Relaxed point defects in HfNbC (Pmn21)

Each is one defect in a periodic cell, named by the atoms that it adds and removes. Nearby atoms may have rearranged, and its site needn't be the most stable one. Unless it was free, the lattice is the bulk crystal's, which may come from another functional.

Co in place of one Hf atom (C16CoHf15Nb16), relaxed in PBEsol:
48
Lattice="6.4468 -5.1859 -5.3332 6.4468 5.1859 -5.3332 6.4468 5.1859 5.3332" pbc="T T T"
Hf 11.299 -0.168 -8.048
C 9.676 -1.353 -7.003
Nb 8.037 -2.494 -6.083
Nb 11.286 2.7 -6.083
Nb 14.511 2.7 -6.083
Nb 8.046 2.776 -5.988
Hf 6.452 0.121 -5.322
Hf 9.681 0.122 -5.314
Hf 12.899 0.123 -5.322
Co 6.452 -5.002 -5.243
C 8.007 -3.878 -4.422
C 11.287 1.345 -4.353
C 14.511 1.345 -4.353
C 8.074 1.329 -4.332
Nb 6.452 -2.769 -3.46
Nb 12.899 2.518 -3.465
Nb 6.452 2.424 -3.352
Nb 9.681 2.46 -3.377
Hf 8.052 5.018 -2.715
Hf 4.839 -0.141 -2.643
Hf 8.065 -0.141 -2.643
Hf 11.325 -0.055 -2.578
Hf 11.271 5.076 -2.639
Hf 14.527 5.076 -2.639
C 6.452 -1.375 -1.692
C 3.202 -1.342 -1.676
C 9.702 -1.342 -1.676
C 6.452 3.834 -1.688
C 9.674 3.833 -1.67
C 12.899 3.841 -1.72
Nb 11.314 2.692 -0.75
Nb 4.835 2.717 -0.711
Nb 8.069 2.717 -0.711
Nb 11.306 7.962 -0.654
Hf 3.251 0.121 0.02
Hf 6.452 0.14 0.013
Hf 9.653 0.121 0.02
Hf 9.67 5.308 0.019
C 11.343 1.308 0.911
C 4.859 1.374 1.019
C 8.045 1.374 1.018
C 11.277 6.515 1.001
Nb 3.221 2.458 1.956
Nb 6.452 2.528 2.002
Nb 9.683 2.458 1.956
Nb 9.67 7.646 1.956
Hf 8.026 5.131 2.755
C 6.452 3.962 3.853

Co in place of one Nb atom (C16CoHf16Nb15), relaxed in PBEsol:
48
Lattice="6.4468 -5.1859 -5.3332 6.4468 5.1859 -5.3332 6.4468 5.1859 5.3332" pbc="T T T"
Hf 11.301 -0.089 -7.955
C 9.679 -1.347 -7.001
Nb 11.325 2.66 -6.108
Nb 14.474 2.661 -6.107
Nb 8.067 -2.429 -6.01
Nb 8.065 2.741 -6.042
Hf 6.452 -4.987 -5.286
Hf 9.682 0.142 -5.32
Hf 12.898 0.08 -5.252
C 8.029 -3.768 -4.29
C 8.066 1.368 -4.337
C 11.288 1.36 -4.328
C 14.51 1.36 -4.329
Co 6.453 -2.792 -3.385
Nb 6.452 2.473 -3.368
Nb 9.672 2.471 -3.379
Nb 12.899 2.479 -3.387
Hf 4.849 -0.166 -2.693
Hf 8.055 -0.166 -2.694
Hf 11.284 5.056 -2.659
Hf 14.513 5.056 -2.659
Hf 11.278 -0.11 -2.628
Hf 8.049 5.097 -2.622
C 6.451 -1.453 -1.8
C 3.248 -1.351 -1.669
C 9.657 -1.35 -1.669
C 6.452 3.848 -1.654
C 9.671 3.84 -1.668
C 12.899 3.838 -1.649
Nb 4.838 2.712 -0.716
Nb 8.066 2.712 -0.716
Nb 11.283 2.756 -0.676
Nb 11.286 7.927 -0.709
Hf 3.221 0.128 0.023
Hf 6.453 0.077 -0.018
Hf 9.683 0.129 0.022
Hf 9.669 5.327 0.014
Hf 12.899 5.376 -0.034
C 4.856 1.331 0.981
C 8.047 1.332 0.982
C 11.323 1.419 1.045
C 11.285 6.553 0.995
Nb 3.243 2.475 1.944
Nb 9.661 2.473 1.945
Nb 6.452 2.456 1.955
Nb 9.678 7.657 1.955
Hf 8.073 5.075 2.705
C 6.452 3.863 3.677

Co in place of one C atom (C15CoHf16Nb16), relaxed in PBEsol:
48
Lattice="6.4468 -5.1859 -5.3332 6.4468 5.1859 -5.3332 6.4468 5.1859 5.3332" pbc="T T T"
Hf 11.284 -0.102 -7.972
C 9.674 -1.332 -7.005
Co 12.898 3.523 -6.822
Nb 8.045 -2.503 -6.136
Nb 10.981 2.56 -6.077
Nb 14.816 2.56 -6.077
Nb 8.025 2.695 -6.06
Hf 6.452 -5.088 -5.29
Hf 6.452 0.092 -5.276
Hf 9.666 0.072 -5.253
Hf 12.899 0.141 -5.308
C 8.093 -3.834 -4.371
C 8.043 1.347 -4.325
C 11.28 1.353 -4.316
C 14.518 1.353 -4.317
Nb 6.452 -2.686 -3.569
Nb 12.899 2.572 -3.519
Nb 6.452 2.492 -3.385
Nb 9.654 2.494 -3.393
Hf 4.791 -0.052 -2.589
Hf 8.113 -0.052 -2.589
Hf 11.314 -0.073 -2.607
Hf 8.067 5.083 -2.639
Hf 11.281 5.14 -2.583
Hf 14.517 5.14 -2.582
C 3.138 -1.321 -1.699
C 9.766 -1.321 -1.698
C 6.452 3.859 -1.665
C 9.677 3.854 -1.672
C 12.899 3.853 -1.717
Nb 11.306 2.683 -0.803
Nb 4.84 2.722 -0.731
Nb 8.064 2.722 -0.731
Nb 11.326 7.881 -0.727
Hf 3.237 0.089 0.052
Hf 9.667 0.089 0.052
Hf 6.452 0.159 0.104
Hf 9.685 5.258 0.08
C 4.823 1.377 1.008
C 8.081 1.377 1.009
C 11.258 1.352 0.962
C 11.308 6.532 1.008
Nb 3.222 2.54 1.871
Nb 6.452 2.519 1.924
Nb 9.682 2.54 1.871
Nb 9.696 7.68 1.94
Hf 8.037 5.113 2.726
C 6.452 3.847 3.657
